Relaxed structures: Fm-3m HfO2(111) on F-43m BeSe(111)A

4 cells of HfO2(111) on 4 of BeSe(111)A, with [1-10] along [10-1]; the film is strained by +2.3% and +2.3% in the plane and −2.5% along its normal. The learned potential PET-MAD placed the film on the substrate, for up to three pairs of terminations. DFT then relaxed up to 6 Å on each side of the interface, with the rest of the substrate held and the rest of the film rigid, and the same atoms of each slab alone.

The interface (32 Be, 28 Hf, 56 O and 32 Se atoms), relaxed in r2SCAN+rVV10:
148
Lattice="7.291 0 0 3.6455 6.3142 0 0 0 56" pbc="T T F"
Be 1.828 3.153 7.141
Se 5.47 1.049 7.205
Se 1.827 1.054 7.239
Se 3.643 4.205 7.24
Se 7.3 4.203 7.239
Be 3.772 2.031 8.109
Be 7.172 2.031 8.106
Be 9.114 5.4 8.109
Be 5.473 5.257 8.18
Se 3.65 2.103 10.338
Se 7.291 2.102 10.335
Se 9.116 5.264 10.339
Se 5.47 5.261 10.355
Be 3.667 0.012 11.08
Be 7.273 0.012 11.08
Be 5.471 3.134 11.08
Be 1.823 3.156 11.073
Se 0 0 13.304
Se 3.646 0 13.304
Se 1.823 3.157 13.304
Se 5.468 3.157 13.304
Be 1.823 1.052 14.048
Be 5.468 1.052 14.048
Be 3.646 4.209 14.048
Be 7.291 4.209 14.048
Se 1.823 1.052 16.28
Se 5.468 1.052 16.28
Se 3.646 4.209 16.28
Se 7.291 4.209 16.28
Be 3.646 2.105 17.024
Be 7.291 2.105 17.024
Be 5.468 5.262 17.024
Be 9.114 5.262 17.024
Se 3.646 2.105 19.257
Se 7.291 2.105 19.257
Se 5.468 5.262 19.257
Se 9.114 5.262 19.257
Be 0 0 20.001
Be 3.646 0 20.001
Be 1.823 3.157 20.001
Be 5.468 3.157 20.001
Se 0 0 22.233
Se 3.646 0 22.233
Se 1.823 3.157 22.233
Se 5.468 3.157 22.233
Be 1.823 1.052 22.978
Be 5.468 1.052 22.978
Be 3.646 4.209 22.978
Be 7.291 4.209 22.978
Se 1.822 1.052 25.206
Se 5.47 1.052 25.205
Se 3.645 4.21 25.206
Se 7.291 4.209 25.213
Be 3.646 2.104 25.904
Be 7.29 2.102 25.956
Be 5.467 5.263 25.954
Be 9.115 5.264 25.955
Se 7.29 2.016 28.173
Se 3.647 2.104 28.186
Se 5.389 5.308 28.168
Se 9.19 5.308 28.171
Be 5.572 3.22 28.781
Be 9.012 3.217 28.776
Be 7.289 6.194 28.782
O 5.569 3.223 30.371
O 9.017 3.215 30.364
O 7.286 6.194 30.373
O 3.651 6.309 30.779
Hf 7.294 2.075 31.101
Hf 5.445 5.274 31.095
Hf 9.139 5.271 31.099
Hf 3.646 2.106 31.167
O 1.951 1.137 31.788
O 5.342 1.128 31.776
O 3.639 4.055 31.791
O 7.303 4.199 31.919
O 7.287 1.976 33.199
O 5.367 5.322 33.186
O 9.222 5.33 33.196
O 3.654 2.097 33.374
Hf 1.812 1.042 33.942
Hf 5.482 1.043 33.938
Hf 3.649 4.223 33.943
Hf 7.291 4.209 33.958
O 5.53 3.196 34.609
O 9.058 3.191 34.603
O 7.289 6.24 34.611
O 3.655 6.307 34.704
O 1.826 1.05 36.108
O 5.472 1.05 36.108
O 3.649 4.207 36.108
O 7.294 4.207 36.108
Hf 1.827 3.155 36.794
Hf 5.472 3.155 36.794
Hf 3.649 6.312 36.794
Hf 7.295 6.312 36.794
O 3.649 2.102 37.481
O 7.295 2.102 37.481
O 5.472 5.259 37.481
O 9.117 5.259 37.481
O 1.826 3.154 38.944
O 5.472 3.154 38.944
O 3.649 6.311 38.944
O 7.294 6.311 38.944
Hf 3.649 2.102 39.631
Hf 7.295 2.102 39.631
Hf 5.472 5.259 39.631
Hf 9.118 5.259 39.631
O 1.826 1.05 40.318
O 5.472 1.05 40.318
O 3.649 4.207 40.318
O 7.295 4.207 40.318
O 3.649 2.102 41.78
O 7.294 2.102 41.78
O 5.472 5.259 41.78
O 9.117 5.259 41.78
Hf 1.827 1.05 42.467
Hf 5.472 1.05 42.467
Hf 3.649 4.207 42.467
Hf 7.295 4.207 42.467
O 1.826 3.154 43.154
O 5.472 3.154 43.154
O 3.649 6.311 43.154
O 7.295 6.311 43.154
O 1.826 1.048 44.628
O 5.472 1.048 44.628
O 3.649 4.205 44.628
O 7.295 4.205 44.628
Hf 5.464 3.153 45.316
Hf 9.11 3.153 45.316
Hf 7.287 6.31 45.316
Hf 10.932 6.31 45.316
O 3.65 2.1 46.023
O 7.296 2.1 46.023
O 5.473 5.257 46.023
O 9.119 5.257 46.023
O 1.826 3.152 47.422
O 5.472 3.152 47.422
O 3.649 6.309 47.422
O 7.294 6.309 47.422
Hf 3.644 2.094 48.118
Hf 7.29 2.094 48.118
Hf 5.467 5.251 48.118
Hf 9.112 5.251 48.118
O 1.828 1.049 48.869
O 5.473 1.049 48.869
O 3.651 4.207 48.869
O 7.296 4.207 48.869

The strained slab of Fm-3m HfO2(111) alone (28 Hf and 56 O atoms), relaxed in r2SCAN+rVV10:
84
Lattice="7.291 0 0 3.6455 6.3142 0 0 0 32" pbc="T T F"
O 4.037 0.274 6.617
O 7.324 0.143 6.949
O 1.78 2.943 6.929
O 5.544 3.142 6.961
Hf 7.301 2.155 7.539
Hf 3.625 2.033 7.614
Hf 9.062 5.486 7.664
Hf 5.321 5.174 7.752
O 3.584 4.254 8.254
O 7.283 4.511 8.301
O 2.117 0.797 8.41
O 5.439 1.041 8.497
O 7.454 2.214 9.563
O 3.621 2.228 9.78
O 9.152 5.204 9.831
O 5.367 5.126 9.851
Hf 7.298 4.196 10.442
Hf 1.823 1.088 10.468
Hf 5.44 1.057 10.54
Hf 3.582 4.193 10.457
O 3.644 0.029 11.113
O 7.283 0.132 11.148
O 5.577 3.06 11.187
O 9.064 3.115 11.223
O 1.826 1.051 12.647
O 5.472 1.051 12.647
O 3.649 4.208 12.647
O 7.294 4.208 12.647
Hf 1.827 3.156 13.333
Hf 5.472 3.156 13.333
Hf 3.649 6.313 13.333
Hf 7.295 6.313 13.333
O 3.649 2.103 14.02
O 7.295 2.103 14.02
O 5.472 5.261 14.02
O 9.117 5.261 14.02
O 1.826 3.156 15.483
O 5.472 3.156 15.483
O 3.649 6.313 15.483
O 7.294 6.313 15.483
Hf 3.649 2.104 16.169
Hf 7.295 2.104 16.169
Hf 5.472 5.261 16.169
Hf 9.118 5.261 16.169
O 1.826 1.051 16.857
O 5.472 1.051 16.857
O 3.649 4.208 16.857
O 7.295 4.208 16.857
O 3.649 2.104 18.319
O 7.294 2.104 18.319
O 5.472 5.261 18.319
O 9.117 5.261 18.319
Hf 1.827 1.052 19.006
Hf 5.472 1.052 19.006
Hf 3.649 4.209 19.006
Hf 7.295 4.209 19.006
O 1.826 3.156 19.693
O 5.472 3.156 19.693
O 3.649 6.313 19.693
O 7.295 6.313 19.693
O 1.826 1.05 21.167
O 5.472 1.05 21.167
O 3.649 4.207 21.167
O 7.295 4.207 21.167
Hf 5.464 3.154 21.855
Hf 9.11 3.154 21.855
Hf 7.287 6.311 21.855
Hf 10.932 6.311 21.855
O 3.65 2.102 22.562
O 7.296 2.102 22.562
O 5.473 5.259 22.562
O 9.119 5.259 22.562
O 1.826 3.154 23.961
O 5.472 3.154 23.961
O 3.649 6.311 23.961
O 7.294 6.311 23.961
Hf 3.644 2.095 24.657
Hf 7.29 2.095 24.657
Hf 5.467 5.253 24.657
Hf 9.112 5.253 24.657
O 1.828 1.051 25.408
O 5.473 1.051 25.408
O 3.651 4.208 25.408
O 7.296 4.208 25.408
